Relaxed surfaces of AlTi3Mn4 (P4/mmm)

Miller indices refer to the conventional cell with roughly a = 4.2 Å, c = 6.0 Å. A slab's termination, or an adsorbate's site, needn't be the most stable one. Unless it was free, the lattice is the bulk crystal's, which may come from another functional.

A (001) slab (2 Al, 8 Mn and 6 Ti atoms, net moment 14.6 μB), relaxed in r2SCAN with the first 8 atoms held:
16
Lattice="4.3228 0 0 0 4.3228 0 0 0 25.2389" pbc="T T F"
Ti 0 0 10.368
Ti 2.161 2.161 10.368
Mn 2.161 0 11.854
Mn 0 2.161 11.854
Al 0 0 13.385
Ti 2.161 2.161 13.385
Mn 2.161 0 14.916
Mn 0 2.161 14.916
Al 0 0 7.548
Ti 2.161 2.161 7.466
Mn 2.161 0 8.864
Mn 0 2.161 8.864
Ti 0 0 16.546
Ti 2.161 2.161 16.525
Mn 2.161 0 18.214
Mn 0 2.161 18.214

A (100) slab (3 Al, 12 Mn and 9 Ti atoms, net moment 21.9 μB), relaxed in r2SCAN with the first 8 atoms held:
24
Lattice="4.3228 0 0 0 6.035 0 0 0 25.5071" pbc="T T F"
Al 0 0 11.673
Mn 2.161 1.531 11.673
Ti 0 3.018 11.673
Mn 2.161 4.504 11.673
Ti 2.161 0 13.834
Mn 0 1.531 13.834
Ti 2.161 3.018 13.834
Mn 0 4.504 13.834
Ti 0 3.018 7.227
Al 0 0 7.41
Mn 2.161 1.509 7.413
Mn 2.161 4.526 7.413
Ti 2.161 0 9.528
Mn 0 1.567 9.479
Mn 0 4.468 9.479
Ti 2.161 3.018 9.56
Al 0 0 15.908
Ti 0 3.018 16.002
Mn 2.161 1.487 16.081
Mn 2.161 4.548 16.081
Mn 0 1.462 18.069
Mn 0 4.574 18.069
Ti 2.161 3.018 18.248
Ti 2.161 0 18.384

A (110) slab (4 Al, 16 Mn and 12 Ti atoms, net moment 29.1 μB), relaxed in r2SCAN with the first 16 atoms held:
32
Lattice="6.035 0 0 0 6.1134 0 0 0 25.3985" pbc="T T F"
Ti 0 0 10.407
Ti 3.018 0 10.407
Al 0 3.057 10.407
Ti 3.018 3.057 10.407
Mn 1.531 1.528 11.935
Mn 4.504 1.528 11.935
Mn 1.531 4.585 11.935
Mn 4.504 4.585 11.935
Al 0 0 13.463
Ti 3.018 0 13.463
Ti 0 3.057 13.463
Ti 3.018 3.057 13.463
Mn 1.531 1.528 14.992
Mn 4.504 1.528 14.992
Mn 1.531 4.585 14.992
Mn 4.504 4.585 14.992
Ti 3.018 0 7.434
Al 0 0 7.493
Ti 0 3.057 7.503
Ti 3.018 3.057 7.569
Mn 1.534 1.539 8.873
Mn 4.501 1.539 8.873
Mn 1.534 4.575 8.873
Mn 4.501 4.575 8.873
Al 0 3.057 16.537
Ti 0 0 16.566
Ti 3.018 0 16.557
Ti 3.018 3.057 16.607
Mn 1.521 1.5 18.228
Mn 4.514 1.5 18.228
Mn 1.521 4.613 18.228
Mn 4.514 4.613 18.228

A (112) slab (5 Al, 20 Mn and 15 Ti atoms, net moment 38.7 μB), relaxed in r2SCAN:
40
Lattice="6.1134 0 0 0 8.5904 0 0 0 23.3215" pbc="T T F"
Ti 0 8.503 7.221
Ti 3.057 8.53 7.21
Ti 3.057 4.118 7.279
Al 0 4.179 7.398
Mn 1.524 6.338 7.369
Mn 4.589 6.338 7.369
Mn 1.503 2.04 7.47
Mn 4.611 2.04 7.47
Mn 1.549 8.497 9.402
Mn 4.564 8.497 9.402
Mn 1.555 4.2 9.495
Mn 4.559 4.2 9.495
Ti 0 6.352 9.484
Ti 3.057 6.361 9.483
Ti 0 2.032 9.56
Al 3.057 2.052 9.568
Mn 1.544 6.325 11.618
Mn 4.569 6.325 11.618
Mn 1.544 2.044 11.703
Mn 4.569 2.044 11.703
Ti 0 4.184 11.661
Ti 3.057 4.184 11.661
Al 0 8.48 11.661
Ti 3.057 8.48 11.661
Ti 0 2.017 13.838
Ti 3.057 2.008 13.838
Mn 1.555 4.168 13.827
Mn 4.559 4.168 13.827
Ti 0 6.337 13.762
Al 3.057 6.317 13.753
Mn 1.549 8.462 13.92
Mn 4.564 8.462 13.92
Al 0 4.19 15.924
Mn 1.503 6.329 15.852
Mn 4.611 6.329 15.852
Mn 1.524 2.031 15.952
Mn 4.589 2.031 15.952
Ti 3.057 4.251 16.043
Ti 3.057 8.43 16.112
Ti 0 8.456 16.101
